Relaxed structures: P213 CoSi(100) on Fm-3m Al(100)

2 cells of CoSi(100) on 5 of Al(100), with [01-1] along [01-3]; the film is strained by +1.6% and +1.6% in the plane and −0.9% along its normal. The learned potential PET-MAD placed the film on the substrate, for up to three pairs of terminations. DFT then relaxed up to 6 Å on each side of the interface, with the rest of the substrate held and the rest of the film rigid, and the same atoms of each slab alone.

The interface (30 Al, 24 Co and 24 Si atoms), relaxed in r2SCAN+rVV10:
78
Lattice="2.8127 5.6254 0 -5.6254 2.8127 0 0 0 38.4" pbc="T T F"
Al -1.409 1.403 7.457
Al -4.221 4.216 7.457
Al -1.409 4.216 7.457
Al 1.404 4.216 7.457
Al -1.409 7.028 7.457
Al -2.815 2.811 9.487
Al -0.002 2.811 9.487
Al -2.815 5.624 9.487
Al -0.003 5.624 9.487
Al 2.81 5.624 9.487
Al -1.407 1.406 11.501
Al -4.219 4.219 11.501
Al -1.407 4.219 11.501
Al 1.406 4.219 11.501
Al -1.407 7.031 11.501
Al -2.793 2.8 13.482
Al 0.02 2.791 13.493
Al -2.804 5.629 13.5
Al -0.024 5.613 13.489
Al -2.807 8.43 13.466
Al -1.442 1.402 15.447
Al -4.196 4.145 15.444
Al -1.401 4.182 15.486
Al 1.418 4.256 15.459
Al -1.387 7.03 15.485
Al 0.139 2.746 17.283
Al -2.811 5.606 17.345
Al 2.696 5.668 17.409
Al -0.102 5.596 17.525
Al -2.506 2.697 17.782
Co -0.414 1.573 19.317
Co -1.752 5.797 19.416
Si -4.444 2.551 19.49
Si -0.268 3.954 19.479
Si -3.868 5.053 20.061
Si 0.374 6.445 20.15
Co -2.355 3.262 20.25
Co 1.888 4.67 20.261
Co 0.073 3.04 21.519
Co -1.332 7.268 21.537
Si -0.086 0.722 21.56
Si -1.5 4.931 21.579
Si -2.109 2.381 22.372
Co -3.639 4.162 22.415
Co 0.582 5.569 22.42
Si -3.516 6.591 22.358
Co -0.413 1.534 23.676
Si -4.482 2.471 23.729
Si -0.257 3.873 23.726
Co -1.821 5.751 23.681
Si -3.858 5.019 24.533
Si 0.361 6.425 24.533
Co -2.329 3.236 24.579
Co 1.89 4.643 24.579
Co 0.071 3.047 25.837
Co -1.335 7.266 25.837
Si -0.086 0.713 25.884
Si -1.493 4.932 25.884
Si -2.118 2.375 26.691
Co -3.645 4.154 26.732
Co 0.574 5.561 26.732
Si -3.524 6.594 26.691
Co -0.433 1.527 27.971
Si -4.492 2.473 28.05
Si -0.273 3.879 28.05
Co -1.839 5.746 27.971
Co -2.325 3.225 28.841
Co 1.895 4.632 28.841
Si -3.868 5.015 28.849
Si 0.351 6.422 28.849
Co 0.029 3.038 30.115
Co -1.377 7.257 30.115
Si -0.094 0.698 30.342
Si -1.5 4.917 30.342
Co -3.592 4.166 30.897
Co 0.627 5.572 30.897
Si -2.122 2.292 30.96
Si -3.529 6.511 30.96

The strained slab of P213 CoSi(100) alone (24 Co and 24 Si atoms), relaxed in r2SCAN+rVV10:
48
Lattice="2.8127 5.6254 0 -5.6254 2.8127 0 0 0 25.6" pbc="T T F"
Co -0.367 1.564 7.1
Si -4.531 2.541 7.054
Si -0.312 3.947 7.054
Co -1.773 5.783 7.1
Si -3.854 5.019 7.662
Si 0.365 6.426 7.662
Co -2.362 3.215 7.86
Co 1.857 4.621 7.86
Co 0.082 3.061 9.138
Co -1.324 7.28 9.138
Si -0.071 0.7 9.158
Si -1.478 4.919 9.158
Si -2.093 2.355 9.95
Si -3.499 6.574 9.95
Co -3.626 4.142 10.002
Co 0.593 5.549 10.002
Co -0.398 1.516 11.274
Si -4.468 2.454 11.323
Si -0.248 3.86 11.323
Co -1.805 5.735 11.274
Si -3.845 5.003 12.126
Si 0.374 6.409 12.126
Co -2.316 3.22 12.172
Co 1.903 4.627 12.172
Co 0.085 3.031 13.429
Co -1.322 7.25 13.429
Si -0.073 0.697 13.477
Si -1.479 4.916 13.477
Si -2.104 2.359 14.283
Co -3.632 4.139 14.324
Co 0.587 5.545 14.324
Si -3.511 6.578 14.283
Co -0.419 1.511 15.563
Si -4.479 2.457 15.642
Si -0.26 3.863 15.642
Co -1.825 5.73 15.563
Co -2.311 3.209 16.433
Co 1.908 4.616 16.433
Si -3.855 4.999 16.441
Si 0.364 6.406 16.441
Co 0.043 3.023 17.707
Co -1.363 7.242 17.707
Si -0.08 0.682 17.935
Si -1.487 4.901 17.935
Co -3.578 4.15 18.489
Co 0.641 5.556 18.489
Si -2.109 2.276 18.552
Si -3.515 6.495 18.552
